Relaxed point defects in Pd16B3 (C2/c)

Each is one defect in a periodic cell, named by the atoms that it adds and removes. Nearby atoms may have rearranged, and its site needn't be the most stable one. Unless it was free, the lattice is the bulk crystal's, which may come from another functional.

One interstitial B atom (B13Pd64), relaxed in r2SCAN with the lattice free:
77
Lattice="-8.1311 -4.0768 0.0105 -4.0484 4.0653 -8.0537 8.1098 -12.188 -0.0016" pbc="T T T"
Pd -3.101 -11.188 -8.034
Pd -1.014 -9.134 -8.048
B 1.095 -9.07 -8.044
Pd -7.095 -7.119 -8.015
Pd -3.028 -7.124 -8.001
Pd 1.049 -7.032 -8.047
Pd -5.034 -5.07 -7.978
Pd -0.996 -5.135 -8.047
Pd -7.088 -2.973 -8.025
Pd -3.102 -3.026 -8.03
Pd -9.123 -1.092 -8.036
Pd -1.059 -0.978 -8.038
B -9.177 0.939 -8.042
Pd -7.066 0.998 -8.031
Pd -3.028 1.03 -7.987
Pd -4.983 3.058 -8.042
B -7.128 -4.998 -7.945
Pd -0.993 -7.105 -6.123
Pd -3.031 -5.065 -6.075
Pd -9.118 -3.055 -6.058
Pd -11.154 -1.015 -6.062
Pd -1.013 -11.19 -5.985
B -5.074 -9.15 -6.025
Pd -3.01 -9.148 -6.046
Pd 1.047 -9.136 -5.994
Pd -5.066 -7.083 -6.017
Pd 3.062 -7.131 -6.035
Pd 0.999 -5.067 -6.035
Pd -5.062 -3.065 -6.006
Pd -1.012 -3.031 -5.998
Pd -7.122 -1.018 -6.023
B -5.064 -0.999 -6.016
Pd -3.004 -1.002 -6.014
Pd -5.052 1.061 -6.026
Pd -7.106 -5.075 -5.934
Pd 1.04 -11.189 -4.064
Pd -0.991 -9.174 -4.082
B -0.935 -7.076 -4.11
Pd 1.033 -3.04 -4.067
Pd -0.989 -13.194 -4.014
Pd -3.057 -11.107 -4.023
Pd -5.075 -9.133 -3.961
Pd 2.998 -9.129 -4.027
B 5.033 -9.062 -4.024
Pd -3.047 -7.116 -4.044
Pd 1.091 -7.086 -4.035
Pd -5.129 -5.081 -4.01
B -3.106 -4.996 -4.022
Pd -0.983 -5.007 -4.025
B -9.056 -3.129 -4.003
Pd -7.026 -3.047 -4.006
Pd -3.036 -2.969 -4.011
Pd -1.003 -1.083 -4.004
Pd -5.057 -1.009 -3.95
Pd -3.038 1.008 -4.023
Pd -1.022 -15.246 -1.955
Pd 1.022 -13.291 -1.993
B 1.115 -11.272 -2.006
Pd -1.018 -11.217 -2.006
Pd 3.133 -11.172 -2.001
Pd -3.078 -9.124 -2.012
B -0.996 -9.146 -2.003
Pd 1.071 -9.135 -2.005
Pd 5.071 -9.11 -1.967
Pd -5.039 -7.092 -2.001
Pd -0.996 -7.063 -1.994
Pd 3.043 -7.096 -2.048
Pd -3.04 -5.068 -1.963
Pd 1.031 -5.093 -2.009
Pd -7.101 -5.044 -1.997
Pd -5.06 -3.064 -2.039
Pd -1.034 -3.04 -1.99
B 1.027 -3.025 -1.999
Pd -3.016 -1.013 -2.04
Pd -1.023 -13.213 -0.037
B 2.971 -7.172 0
Pd -1.006 -5.061 -0.033
